Relaxed crystal structures

Nb2MoO8 (P21), relaxed in r2SCAN+rVV10:
{"group": "P2_1", "cell": {"a": 9.717, "b": 4.973, "c": 5.504, "beta": 95.25}, "sites": [["Nb", "2a", 0.3607, -0.0138, 0.9147], ["Nb", "2a", 0.6379, 0, 0.5867], ["Mo", "2a", 1.0106, 0.0852, 0.7411], ["O", "2a", 0.1766, 0.8821, 0.8068], ["O", "2a", 0.8165, 0.1336, 0.6974], ["O", "2a", 0.3236, 0.1861, 0.1744], ["O", "2a", 0.6754, 0.8065, 0.325], ["O", "2a", 0.4407, 0.8198, 0.5854], ["O", "2a", 0.5579, 0.1709, 0.9166], ["O", "2a", 0.0474, 0.2261, 0.4647], ["O", "2a", 0.9544, 0.8399, 0.0477]]}

Nb2MoO8 (P21/c), relaxed in r2SCAN+rVV10:
{"group": "P2_1/c", "cell": {"a": 9.864, "b": 4.938, "c": 5.439, "beta": 95.57}, "sites": [["Nb", "4e", 0.3616, 0.9916, 0.1597], ["Mo", "2a", 0, 0, 0], ["O", "4e", 0.1829, 0.8711, 0.0475], ["O", "4e", 0.324, 0.1882, 0.4242], ["O", "4e", 0.4427, 0.8258, 0.8324], ["O", "4e", 0.0431, 0.2182, 0.7292]]}

Nb2MoO8 (Cmm2), relaxed in r2SCAN+rVV10:
{"group": "Cmm2", "cell": {"a": 6.612, "b": 10.16, "c": 3.894}, "sites": [["Nb", "4e", 0, 0.3146, 0], ["Mo", "2a", 0, 0, 0.0524], ["O", "2a", 0, 0, 0.4909], ["O", "2b", 0, 0.5, 0.9665], ["O", "4e", 0, 0.2987, 0.4669], ["O", "8f", 0.1888, 0.1386, 0.9764]]}

V2MoO8 (Cmm2), no spin, relaxed in r2SCAN+rVV10:
{"group": "Cmm2", "cell": {"a": 6.336, "b": 9.723, "c": 3.948}, "sites": [["V", "4e", 0, 0.317, 0], ["Mo", "2a", 0, 0, 0.0313], ["O", "2a", 0, 0, 0.4625], ["O", "2b", 0, 0.5, 0.9222], ["O", "4e", 0, 0.309, 0.4033], ["O", "8f", 0.192, 0.1432, 0.9381]]}

Nb2MoO8 (Cm), relaxed in r2SCAN+rVV10:
{"group": "Cm", "cell": {"a": 10.421, "b": 6.439, "c": 3.924, "beta": 90.2}, "sites": [["Nb", "2a", 0, 0, 0.05], ["Nb", "2a", 0.3121, 0, 0.0245], ["Mo", "2a", 0.6865, 0, 0.044], ["O", "2a", 0.5139, 0, -0.0023], ["O", "4b", 0.1493, 0.1924, -0.0113], ["O", "4b", 0.8535, 0.1884, -0.0123], ["O", "2a", 0.0042, 0, 0.5041], ["O", "2a", 0.3149, 0, 0.4834], ["O", "2a", 0.7002, 0, 0.4811]]}

Ta2MoO8 (Cmm2), relaxed in r2SCAN+rVV10:
{"group": "Cmm2", "cell": {"a": 6.585, "b": 10.17, "c": 3.863}, "sites": [["Ta", "4e", 0, 0.3148, 0], ["Mo", "2a", 0, 0, 0.0963], ["O", "2a", 0, 0, 0.5379], ["O", "2b", 0, 0.5, 1.0052], ["O", "4e", 0, 0.297, 0.5125], ["O", "8f", 0.1896, 0.1388, 1.0202]]}

TiWMoO8 (P21), relaxed in r2SCAN+rVV10:
{"group": "P2_1", "cell": {"a": 9.873, "b": 4.849, "c": 5.335, "beta": 96.08}, "sites": [["Ti", "2a", 0.3813, 0.99, 0.917], ["Mo", "2a", 0.649, 0, 0.5972], ["W", "2a", 0.027, 0.0014, 0.7525], ["O", "2a", 0.1917, 0.8567, 0.8083], ["O", "2a", 0.8145, 0.1202, 0.69], ["O", "2a", 0.3321, 0.1842, 0.1683], ["O", "2a", 0.6753, 0.7929, 0.3395], ["O", "2a", 0.4367, 0.7956, 0.5698], ["O", "2a", 0.5584, 0.1568, 0.9112], ["O", "2a", 0.0457, 0.1927, 0.463], ["O", "2a", 0.9546, 0.7894, 0.0294]]}

Nb2MoO8 (Cmm2), no spin, relaxed in r2SCAN+rVV10:
{"group": "Cmm2", "cell": {"a": 6.599, "b": 10.11, "c": 3.933}, "sites": [["Nb", "4e", 0, 0.3138, 0], ["Mo", "2a", 0, 0, 0.1337], ["O", "2a", 0, 0, 0.5671], ["O", "2b", 0, 0.5, 0.0332], ["O", "4e", 0, 0.2993, 0.5448], ["O", "8f", 0.1887, 0.1386, 0.0497]]}
